Relaxed structures from a DFT study of P on Si's site in HfSiO4 (I41/amd)

They can include metastable forms, forms that only their symmetry keeps from distorting, and reference structures, such as a clean host or a free molecule. Many lattices were held, and may come from another functional. Learned potentials proposed many of the starting structures, and made any amorphous part.

A supercell with the defect (30 Hf, 120 O, 1 P and 29 Si atoms, net moment 1 μB), relaxed in HSE06:
180
Lattice="9.8718 3.2906 8.9562 3.2906 -9.8718 -8.9562 -3.2906 9.8718 -8.9562" pbc="T T T"
O -0.003 0.425 -16.757
Si -0.004 1.639 -15.676
O 1.231 -1.65 -15.263
O 1.211 1.635 -14.595
Hf 3.289 1.639 -14.183
O 3.304 -0.442 -13.777
O -0.004 3.72 -13.104
Si 3.292 -1.644 -12.68
Hf -0.004 1.644 -12.692
O 2.073 -4.939 -12.28
O 2.08 1.642 -12.282
O 4.51 1.626 -12.284
O 2.062 -1.649 -11.619
O 4.471 -1.585 -11.565
Si 3.282 -4.947 -11.192
Si 3.295 1.645 -11.199
Hf -0.006 4.935 -11.197
O -0.006 0.433 -10.792
O 6.579 0.416 -10.831
O 6.586 2.84 -10.804
O 0 2.859 -10.789
O 3.28 -6.157 -10.109
O 3.298 -3.724 -10.121
O 3.277 0.441 -10.108
O 3.298 2.863 -10.122
Hf 3.288 -8.234 -9.703
Hf 3.282 -1.638 -9.702
Si 0.001 1.645 -9.708
Si 6.583 1.623 -9.728
Hf 3.293 4.941 -9.704
O 5.366 -1.651 -9.282
O 1.209 -1.633 -9.308
O -1.214 4.938 -9.295
O 1.215 4.936 -9.287
O 5.37 4.929 -9.306
O 5.369 -4.959 -8.612
O 5.371 1.626 -8.64
O 7.795 1.623 -8.641
O 1.215 1.652 -8.627
O -1.204 8.219 -8.614
Hf 3.296 -4.938 -8.209
Si 6.583 -1.654 -8.206
Hf 3.292 1.652 -8.215
Si -0.002 4.936 -8.21
Si 6.575 4.935 -8.217
O 3.289 -7.017 -7.798
O 3.289 -2.859 -7.802
O 3.288 -0.429 -7.799
O 3.301 3.735 -7.797
O 3.316 6.168 -7.799
O 6.584 -2.87 -7.129
O 6.583 -0.439 -7.128
O -0.008 3.721 -7.132
O 6.57 3.722 -7.135
O 0.004 6.148 -7.123
O 6.561 6.154 -7.141
Hf 6.584 -4.946 -6.712
Si 3.292 -1.645 -6.72
Hf 0.001 1.645 -6.722
Hf 6.585 1.641 -6.73
Si 3.289 4.955 -6.716
Hf 0.021 8.214 -6.69
O 2.081 -4.93 -6.312
O 4.506 -4.937 -6.301
O 2.079 1.643 -6.311
O 4.507 1.645 -6.312
O 8.667 1.645 -6.321
O 2.19 8.164 -6.232
O 4.507 -1.65 -5.641
O 8.66 -1.653 -5.644
O 2.082 -1.642 -5.635
O 2.067 4.924 -5.644
O 8.652 4.937 -5.642
O 4.488 4.96 -5.615
Si 3.289 -4.935 -5.225
Hf 6.583 -1.65 -5.229
Si 3.292 1.64 -5.229
Si 9.878 1.642 -5.234
Hf 0.001 4.926 -5.221
Hf 6.572 4.941 -5.231
P 3.439 8.071 -5.23
O 6.582 -6.157 -4.812
O 6.58 -3.728 -4.814
O 0.003 0.424 -4.817
O 6.585 0.433 -4.823
O -0.004 2.849 -4.817
O 6.578 2.862 -4.821
O 0.01 7.007 -4.799
O 6.553 7.026 -4.845
O 9.867 0.427 -4.156
O 9.869 2.858 -4.154
O 3.351 9.32 -4.226
O 3.287 -3.724 -4.14
O 9.875 -3.74 -4.148
O 3.294 0.425 -4.147
O 3.285 2.85 -4.145
O 2.985 7.002 -4.016
Si 6.579 -4.941 -3.732
Hf 9.875 -1.654 -3.745
Hf 3.294 -1.648 -3.73
Si 0.001 1.636 -3.735
Si 6.58 1.647 -3.742
Hf 3.269 4.921 -3.716
Si 6.561 8.226 -3.743
O 7.8 -1.65 -3.33
O 1.219 -1.644 -3.32
O 5.372 -1.647 -3.331
O 1.202 4.89 -3.316
O 7.786 4.947 -3.33
O 5.356 4.953 -3.32
O 5.364 -4.94 -2.652
O 7.796 -4.941 -2.657
O 1.213 1.637 -2.651
O 5.365 1.645 -2.661
O 7.792 1.648 -2.661
O 5.347 8.199 -2.66
O 7.78 8.216 -2.661
Si 6.586 -1.649 -2.252
Hf 9.866 1.642 -2.251
Hf 9.873 -4.952 -2.247
Hf 3.289 1.634 -2.241
Si 6.575 4.942 -2.245
Hf 3.26 8.194 -2.225
O 3.308 -2.861 -1.816
O 9.891 -2.869 -1.846
O 3.31 -0.439 -1.816
O 9.883 -0.436 -1.845
O 3.286 3.707 -1.825
O 3.3 6.13 -1.795
O 6.582 -2.86 -1.171
O 6.583 -0.431 -1.176
O 6.578 3.724 -1.168
O 6.58 6.148 -1.157
O 6.581 10.295 -1.17
Si 9.891 -1.654 -0.771
Hf 6.572 1.653 -0.759
Hf 6.575 8.22 -0.754
Si 3.307 -1.651 -0.729
Si 3.294 4.91 -0.732
O 11.084 -4.944 -0.337
O 2.071 1.629 -0.329
O 8.652 1.638 -0.339
O 4.494 1.654 -0.347
O 4.505 8.221 -0.331
O 8.672 -1.658 0.295
O 11.095 -1.645 0.323
O 4.507 4.91 0.346
O 8.659 4.935 0.329
O 4.513 -1.647 0.374
Hf 6.607 -1.616 0.724
Si 3.29 1.633 0.746
Si 9.873 1.654 0.734
Hf 6.585 4.934 0.745
Hf 6.588 11.511 0.736
O 6.517 0.461 1.107
O 6.583 2.868 1.157
O 6.583 7.009 1.154
O 6.585 9.437 1.153
O 3.306 0.417 1.829
O 9.911 0.444 1.813
O 3.29 2.843 1.833
O 9.87 2.865 1.817
Hf 9.88 -1.626 2.213
Si 6.575 1.64 2.222
Si 6.584 8.223 2.233
O 7.801 -1.344 2.516
O 7.797 4.929 2.647
O 5.368 4.926 2.653
O 5.374 1.626 3.32
O 7.796 1.632 3.297
O 7.796 8.222 3.316
Hf 9.879 1.642 3.719
Si 6.585 4.918 3.728
O 9.881 -0.425 4.141
O 6.586 3.696 4.803
Hf 6.59 1.616 5.189
O 8.659 1.633 5.621
O 8.659 4.924 6.302
Si 9.871 1.639 6.708
O 9.87 2.85 7.793
